Relaxed structures from a DFT study of the etch step (*Si)(*SiH)SiCl2 + HCl(g) → (*Si)SiCl3 + *SiH2 (HCl breaking the Si-Si chain bond; once the site has reacted with 1 HCl) on Si(110), with one H on each top Si atom

They can include metastable forms, forms that only their symmetry keeps from distorting, and reference structures, such as a clean host or a free molecule. Many lattices were held, and may come from another functional. Learned potentials proposed many of the starting structures, and made any amorphous part.

A slab (3 Cl, 25 H and 60 Si atoms), relaxed in r2SCAN+rVV10 with the first 24 atoms held:
88
Lattice="11.531 0 0 0 10.8715 0 0 0 27.5" pbc="T T F"
H 0 0.874 6
H 3.844 0.874 6
H 7.687 0.874 6
H 1.922 3.203 6
H 5.766 3.203 6
H 9.609 3.203 6
H 0 6.309 6
H 3.844 6.309 6
H 7.687 6.309 6
H 1.922 8.639 6
H 5.766 8.639 6
H 9.609 8.639 6
Si 0 0 7.214
Si 3.844 0 7.214
Si 7.687 0 7.214
Si 1.922 4.077 7.214
Si 5.766 4.077 7.214
Si 9.609 4.077 7.214
Si 0 5.436 7.214
Si 3.844 5.436 7.214
Si 7.687 5.436 7.214
Si 1.922 9.513 7.214
Si 5.766 9.513 7.214
Si 9.609 9.513 7.214
Si 0.018 1.374 9.11
Si 3.851 1.364 9.137
Si 7.672 1.369 9.123
Si 1.935 2.722 9.123
Si 9.608 2.699 9.108
Si 3.849 6.78 9.14
Si 7.674 6.789 9.117
Si 11.528 6.795 9.116
Si 1.927 8.146 9.119
Si 5.758 8.156 9.123
Si 9.6 8.155 9.124
Si 5.764 2.736 9.174
Si 0.025 0.032 11.023
Si 9.603 4.044 11.018
Si 7.692 5.406 11.016
Si 11.521 5.396 10.998
Si 1.934 9.519 11.021
Si 5.752 9.531 11.029
Si 9.617 9.602 10.979
Si 3.837 0.022 11.071
Si 7.662 0.037 11.052
Si 1.926 4.05 11.061
Si 3.848 5.404 11.061
Si 5.759 4.045 11.173
Si 11.508 6.827 12.832
Si 7.788 6.912 12.788
Si 1.927 8.09 12.875
Si 5.797 8.128 12.9
Si 9.667 8.264 12.861
Si 7.665 1.347 13.023
Si 11.52 1.353 12.97
Si 1.904 2.715 13.009
Si 9.591 2.709 12.954
Si 3.877 6.76 12.966
Si 3.798 1.291 13.074
Si 5.715 2.667 13.166
H 6.522 5.028 14.484
Si 7.873 5.67 14.716
Si 9.628 4.146 14.801
Si 11.48 5.549 14.756
Si 1.845 9.362 14.803
Si 5.79 9.403 14.842
Si 1.803 4.168 14.859
Si 9.618 9.505 14.851
Si 3.794 10.607 14.871
Si 0.014 10.825 14.855
Si 7.673 10.801 14.894
Si 3.755 5.482 14.951
Si 5.35 3.78 15.304
H 7.747 6.513 15.933
H 11.456 6.413 15.974
H 1.786 8.478 16.005
H 5.818 8.496 16.026
H 9.644 8.561 16.008
H 0.082 0.801 16.083
H 7.653 0.781 16.121
H 1.549 3.383 16.094
H 9.66 3.353 16.06
H 3.704 6.396 16.128
H 3.719 0.288 16.237
Cl 4.114 2.621 16.551
Cl 6.862 3.782 16.802
H 6.174 5.684 18.049
Cl 5.82 6.817 18.551

A slab (3 Cl, 25 H and 60 Si atoms), relaxed in r2SCAN+rVV10 with the first 24 atoms held:
88
Lattice="11.531 0 0 0 10.8715 0 0 0 27.5" pbc="T T F"
H 0 0.874 6
H 3.844 0.874 6
H 7.687 0.874 6
H 1.922 3.203 6
H 5.766 3.203 6
H 9.609 3.203 6
H 0 6.309 6
H 3.844 6.309 6
H 7.687 6.309 6
H 1.922 8.639 6
H 5.766 8.639 6
H 9.609 8.639 6
Si 0 0 7.214
Si 3.844 0 7.214
Si 7.687 0 7.214
Si 1.922 4.077 7.214
Si 5.766 4.077 7.214
Si 9.609 4.077 7.214
Si 0 5.436 7.214
Si 3.844 5.436 7.214
Si 7.687 5.436 7.214
Si 1.922 9.513 7.214
Si 5.766 9.513 7.214
Si 9.609 9.513 7.214
Si 0.019 1.376 9.109
Si 3.852 1.365 9.136
Si 7.672 1.368 9.123
Si 1.936 2.724 9.123
Si 9.608 2.698 9.108
Si 3.849 6.779 9.141
Si 7.674 6.788 9.118
Si 11.529 6.795 9.115
Si 1.928 8.146 9.118
Si 5.758 8.155 9.124
Si 9.601 8.154 9.123
Si 5.764 2.737 9.174
Si 0.026 0.033 11.022
Si 9.602 4.044 11.018
Si 7.691 5.405 11.016
Si 11.521 5.395 10.998
Si 1.933 9.52 11.019
Si 5.752 9.531 11.029
Si 9.618 9.601 10.978
Si 3.837 0.022 11.069
Si 7.663 0.036 11.051
Si 1.926 4.05 11.062
Si 3.847 5.405 11.063
Si 5.758 4.045 11.174
Si 11.509 6.827 12.831
Si 7.789 6.913 12.786
Si 1.927 8.092 12.874
Si 5.797 8.127 12.899
Si 9.668 8.265 12.86
Si 7.668 1.346 13.023
Si 11.522 1.353 12.971
Si 1.906 2.715 13.012
Si 9.593 2.708 12.955
Si 3.877 6.761 12.968
Si 3.799 1.289 13.074
Si 5.715 2.664 13.165
H 6.527 5.017 14.47
Si 7.871 5.669 14.713
Si 9.629 4.147 14.802
Si 11.481 5.55 14.755
Si 1.847 9.361 14.803
Si 5.793 9.401 14.841
Si 1.805 4.17 14.861
Si 9.62 9.503 14.852
Si 3.797 10.604 14.871
Si 0.016 10.823 14.857
Si 7.675 10.8 14.895
Si 3.757 5.483 14.955
Si 5.344 3.772 15.303
H 7.738 6.509 15.93
H 11.456 6.417 15.971
H 1.79 8.473 16.002
H 5.823 8.492 16.024
H 9.644 8.558 16.008
H 0.083 0.799 16.085
H 7.654 0.779 16.121
H 1.548 3.387 16.097
H 9.661 3.356 16.062
H 3.714 6.391 16.139
H 3.725 0.289 16.235
Cl 4.103 2.624 16.553
Cl 6.86 3.771 16.795
H 6.188 5.672 18.046
Cl 5.886 6.801 18.586

A slab (3 Cl, 25 H and 60 Si atoms), relaxed in r2SCAN+rVV10 with the first 24 atoms held:
88
Lattice="11.531 0 0 0 10.8715 0 0 0 27.5" pbc="T T F"
H 0 0.874 6
H 3.844 0.874 6
H 7.687 0.874 6
H 1.922 3.203 6
H 5.766 3.203 6
H 9.609 3.203 6
H 0 6.309 6
H 3.844 6.309 6
H 7.687 6.309 6
H 1.922 8.639 6
H 5.766 8.639 6
H 9.609 8.639 6
Si 0 0 7.214
Si 3.844 0 7.214
Si 7.687 0 7.214
Si 1.922 4.077 7.214
Si 5.766 4.077 7.214
Si 9.609 4.077 7.214
Si 0 5.436 7.214
Si 3.844 5.436 7.214
Si 7.687 5.436 7.214
Si 1.922 9.513 7.214
Si 5.766 9.513 7.214
Si 9.609 9.513 7.214
Si 0.019 1.375 9.109
Si 3.851 1.364 9.138
Si 7.672 1.368 9.123
Si 1.936 2.723 9.124
Si 9.608 2.698 9.108
Si 3.848 6.78 9.139
Si 7.674 6.789 9.117
Si 11.529 6.794 9.116
Si 1.927 8.147 9.119
Si 5.757 8.156 9.124
Si 9.602 8.155 9.123
Si 5.765 2.736 9.173
Si 0.025 0.035 11.024
Si 9.602 4.042 11.019
Si 7.692 5.403 11.014
Si 11.52 5.393 10.999
Si 1.932 9.52 11.021
Si 5.751 9.531 11.03
Si 9.618 9.602 10.978
Si 3.837 0.024 11.074
Si 7.662 0.036 11.052
Si 1.926 4.048 11.064
Si 3.847 5.403 11.057
Si 5.758 4.044 11.171
Si 11.506 6.822 12.833
Si 7.791 6.91 12.784
Si 1.926 8.086 12.871
Si 5.797 8.122 12.896
Si 9.668 8.264 12.86
Si 7.665 1.346 13.022
Si 11.522 1.355 12.974
Si 1.905 2.719 13.02
Si 9.59 2.707 12.957
Si 3.875 6.757 12.959
Si 3.8 1.293 13.08
Si 5.718 2.67 13.166
H 6.514 5.044 14.469
Si 7.87 5.674 14.717
Si 9.618 4.142 14.807
Si 11.471 5.549 14.761
Si 1.844 9.353 14.801
Si 5.792 9.397 14.838
Si 1.801 4.178 14.871
Si 3.753 5.491 14.95
Si 9.619 9.504 14.851
Si 3.794 10.595 14.869
Si 0.017 10.821 14.856
Si 7.673 10.8 14.894
Si 5.369 3.805 15.296
H 7.747 6.526 15.926
H 11.437 6.423 15.972
H 1.792 8.468 16.003
H 5.82 8.493 16.026
H 9.643 8.56 16.008
H 0.087 0.794 16.086
H 7.647 0.779 16.121
H 1.557 3.398 16.111
H 9.643 3.35 16.067
H 3.718 6.423 16.112
H 3.72 0.258 16.242
Cl 4.116 2.589 16.516
Cl 6.824 3.835 16.813
H 3.906 4.159 18.247
Cl 3.704 5.166 19.028

A slab (3 Cl, 25 H and 60 Si atoms), relaxed in r2SCAN+rVV10 with the first 24 atoms held:
88
Lattice="11.531 0 0 0 10.8715 0 0 0 27.5" pbc="T T F"
H 0 0.874 6
H 3.844 0.874 6
H 7.687 0.874 6
H 1.922 3.203 6
H 5.766 3.203 6
H 9.609 3.203 6
H 0 6.309 6
H 3.844 6.309 6
H 7.687 6.309 6
H 1.922 8.639 6
H 5.766 8.639 6
H 9.609 8.639 6
Si 0 0 7.214
Si 3.844 0 7.214
Si 7.687 0 7.214
Si 1.922 4.077 7.214
Si 5.766 4.077 7.214
Si 9.609 4.077 7.214
Si 0 5.436 7.214
Si 3.844 5.436 7.214
Si 7.687 5.436 7.214
Si 1.922 9.513 7.214
Si 5.766 9.513 7.214
Si 9.609 9.513 7.214
Si 0 1.383 9.097
Si 3.866 1.365 9.138
Si 7.665 1.365 9.138
Si 1.936 2.703 9.11
Si 9.595 2.704 9.11
Si 0 6.798 9.112
Si 3.856 6.781 9.127
Si 7.675 6.78 9.128
Si 1.935 8.153 9.12
Si 5.766 8.158 9.126
Si 9.596 8.152 9.119
Si 5.766 2.746 9.195
Si 0.001 0.04 11
Si 1.931 4.029 11.037
Si 9.6 4.029 11.037
Si 0 5.371 10.973
Si 3.845 5.383 11.025
Si 7.685 5.382 11.026
Si 5.767 9.527 11.039
Si 1.933 9.592 10.977
Si 9.599 9.592 10.977
Si 3.872 0.053 11.092
Si 7.66 0.053 11.092
Si 5.765 4.028 11.235
Si 0 6.833 12.767
Si 3.78 6.841 12.83
Si 7.753 6.841 12.83
Si 1.88 8.193 12.817
Si 9.652 8.194 12.817
Si 5.766 8.09 12.89
Si 0.001 1.342 12.951
Si 1.927 2.686 12.978
Si 9.606 2.686 12.979
Si 3.864 1.333 13.11
Si 7.668 1.333 13.112
Si 5.766 2.74 13.335
Si 0.001 5.584 14.693
Si 1.783 4.131 14.809
Si 9.751 4.131 14.81
H 4.788 4.923 14.831
H 6.746 4.925 14.83
Si 3.483 5.686 14.816
Si 8.051 5.686 14.817
Si 5.765 9.335 14.836
Si 1.857 9.405 14.795
Si 9.674 9.405 14.795
Si 0 10.82 14.832
Si 3.822 10.632 14.885
Si 7.708 10.63 14.887
Si 5.767 3.758 15.779
H 0.002 6.431 15.923
H 3.432 6.589 15.988
H 8.102 6.59 15.988
H 5.764 8.413 16.011
H 1.779 8.486 15.968
H 9.754 8.487 15.968
H 0.001 0.79 16.066
H 1.57 3.413 16.09
H 9.966 3.411 16.089
H 7.755 0.346 16.241
H 3.774 0.351 16.238
Cl 4.157 2.744 16.607
Cl 7.379 2.742 16.601
Cl 5.769 5.334 17.231

A slab (3 Cl, 25 H and 60 Si atoms), relaxed in r2SCAN+rVV10 with the first 24 atoms held:
88
Lattice="11.531 0 0 0 10.8715 0 0 0 27.5" pbc="T T F"
H 0 0.874 6
H 3.844 0.874 6
H 7.687 0.874 6
H 1.922 3.203 6
H 5.766 3.203 6
H 9.609 3.203 6
H 0 6.309 6
H 3.844 6.309 6
H 7.687 6.309 6
H 1.922 8.639 6
H 5.766 8.639 6
H 9.609 8.639 6
Si 0 0 7.214
Si 3.844 0 7.214
Si 7.687 0 7.214
Si 1.922 4.077 7.214
Si 5.766 4.077 7.214
Si 9.609 4.077 7.214
Si 0 5.436 7.214
Si 3.844 5.436 7.214
Si 7.687 5.436 7.214
Si 1.922 9.513 7.214
Si 5.766 9.513 7.214
Si 9.609 9.513 7.214
Si 3.856 1.373 9.12
Si 7.673 1.373 9.112
Si 11.529 1.376 9.111
Si 1.928 2.717 9.117
Si 9.599 2.717 9.113
Si 0.002 6.798 9.112
Si 3.86 6.777 9.128
Si 7.671 6.775 9.143
Si 1.935 8.145 9.121
Si 9.599 8.139 9.116
Si 5.764 8.152 9.126
Si 5.766 2.744 9.205
Si 3.855 0.019 11.026
Si 7.677 -0.001 10.999
Si 11.528 0.016 11.013
Si 1.931 4.074 11.028
Si 9.598 4.073 11.022
Si 11.529 5.412 10.998
Si 1.92 9.545 11.009
Si 5.762 9.514 11.043
Si 9.611 9.535 11
Si 3.861 5.422 11.053
Si 7.672 5.424 11.082
Si 5.769 4.038 11.256
Si 11.529 1.353 12.941
Si 1.903 2.724 12.947
Si 9.609 2.711 12.927
Si 3.815 6.847 12.906
Si 11.519 6.811 12.86
Si 1.89 8.167 12.89
Si 9.622 8.169 12.889
Si 3.8 1.325 12.991
Si 7.736 1.292 12.954
Si 7.701 6.834 12.958
Si 5.762 8.179 12.978
Si 5.784 2.551 13.255
H 4.832 4.41 14.384
Si 3.759 5.41 14.731
Si 1.82 4.125 14.824
Si 9.627 4.094 14.808
Si 11.483 5.49 14.765
Si 1.871 9.448 14.833
Si 9.669 9.454 14.833
Si 3.762 10.795 14.85
Si 7.768 10.787 14.827
Si 0.004 10.853 14.846
Si 5.762 9.553 14.9
Si 7.862 5.622 14.958
H 6.535 5.047 15.255
H 3.577 0.85 15.998
H 7.953 0.875 15.953
H 9.818 3.227 15.999
H 1.719 3.277 16.041
H 4.106 6.155 15.967
H 11.465 6.351 15.987
H 1.845 8.55 16.027
H 9.709 8.573 16.034
H 0.005 0.835 16.071
H 8.193 6.573 16.054
H 5.768 8.654 16.091
Si 5.923 2.466 16.419
Cl 4.295 3.511 17.17
Cl 7.493 3.383 17.427
Cl 5.781 0.724 17.588

A slab (3 Cl, 25 H and 60 Si atoms), relaxed in r2SCAN+rVV10 with the first 24 atoms held:
88
Lattice="11.531 0 0 0 10.8715 0 0 0 27.5" pbc="T T F"
H 0 0.874 6
H 3.844 0.874 6
H 7.687 0.874 6
H 1.922 3.203 6
H 5.766 3.203 6
H 9.609 3.203 6
H 0 6.31 6
H 3.844 6.31 6
H 7.687 6.31 6
H 1.922 8.639 6
H 5.766 8.639 6
H 9.609 8.639 6
Si 0 0 7.214
Si 3.844 0 7.214
Si 7.687 0 7.214
Si 1.922 4.077 7.214
Si 5.766 4.077 7.214
Si 9.609 4.077 7.214
Si 0 5.436 7.214
Si 3.844 5.436 7.214
Si 7.687 5.436 7.214
Si 1.922 9.513 7.214
Si 5.766 9.513 7.214
Si 9.609 9.513 7.214
Si 3.855 1.373 9.12
Si 7.675 1.373 9.113
Si 11.53 1.376 9.111
Si 1.928 2.718 9.117
Si 9.6 2.718 9.114
Si 0.003 6.799 9.112
Si 3.86 6.778 9.127
Si 7.672 6.776 9.143
Si 1.935 8.146 9.121
Si 9.599 8.14 9.117
Si 5.765 8.152 9.126
Si 5.766 2.741 9.203
Si 3.855 0.018 11.027
Si 7.679 0 11
Si 11.529 0.016 11.014
Si 1.931 4.075 11.028
Si 9.6 4.073 11.023
Si -0.001 5.414 11
Si 1.921 9.544 11.01
Si 5.763 9.514 11.044
Si 9.612 9.535 11.002
Si 3.861 5.423 11.052
Si 7.674 5.425 11.082
Si 5.77 4.04 11.249
Si 11.53 1.353 12.942
Si 1.904 2.724 12.947
Si 9.61 2.711 12.929
Si 3.819 6.846 12.907
Si 11.521 6.811 12.864
Si 1.894 8.167 12.892
Si 9.623 8.17 12.892
Si 3.801 1.326 12.99
Si 7.734 1.297 12.953
Si 7.704 6.833 12.959
Si 5.766 8.179 12.979
Si 5.782 2.558 13.235
H 4.831 4.398 14.376
Si 3.765 5.404 14.73
Si 1.823 4.123 14.825
Si 9.627 4.092 14.812
Si 11.485 5.488 14.769
Si 1.877 9.45 14.835
Si 9.669 9.459 14.834
Si 7.769 10.795 14.827
Si 0.008 10.853 14.848
Si 5.768 9.554 14.9
Si 3.769 10.797 14.851
Si 7.86 5.617 14.959
H 6.533 5.036 15.247
H 3.589 0.85 16.002
H 7.953 0.883 15.953
H 9.813 3.223 16.003
H 1.722 3.271 16.04
H 4.118 6.145 15.966
H 11.469 6.348 15.991
H 1.853 8.552 16.028
H 9.703 8.581 16.039
H 0.009 0.835 16.072
H 8.182 6.568 16.058
H 5.774 8.655 16.091
Si 5.932 2.469 16.44
Cl 4.291 3.506 17.18
Cl 7.493 3.403 17.454
Cl 5.794 0.726 17.609
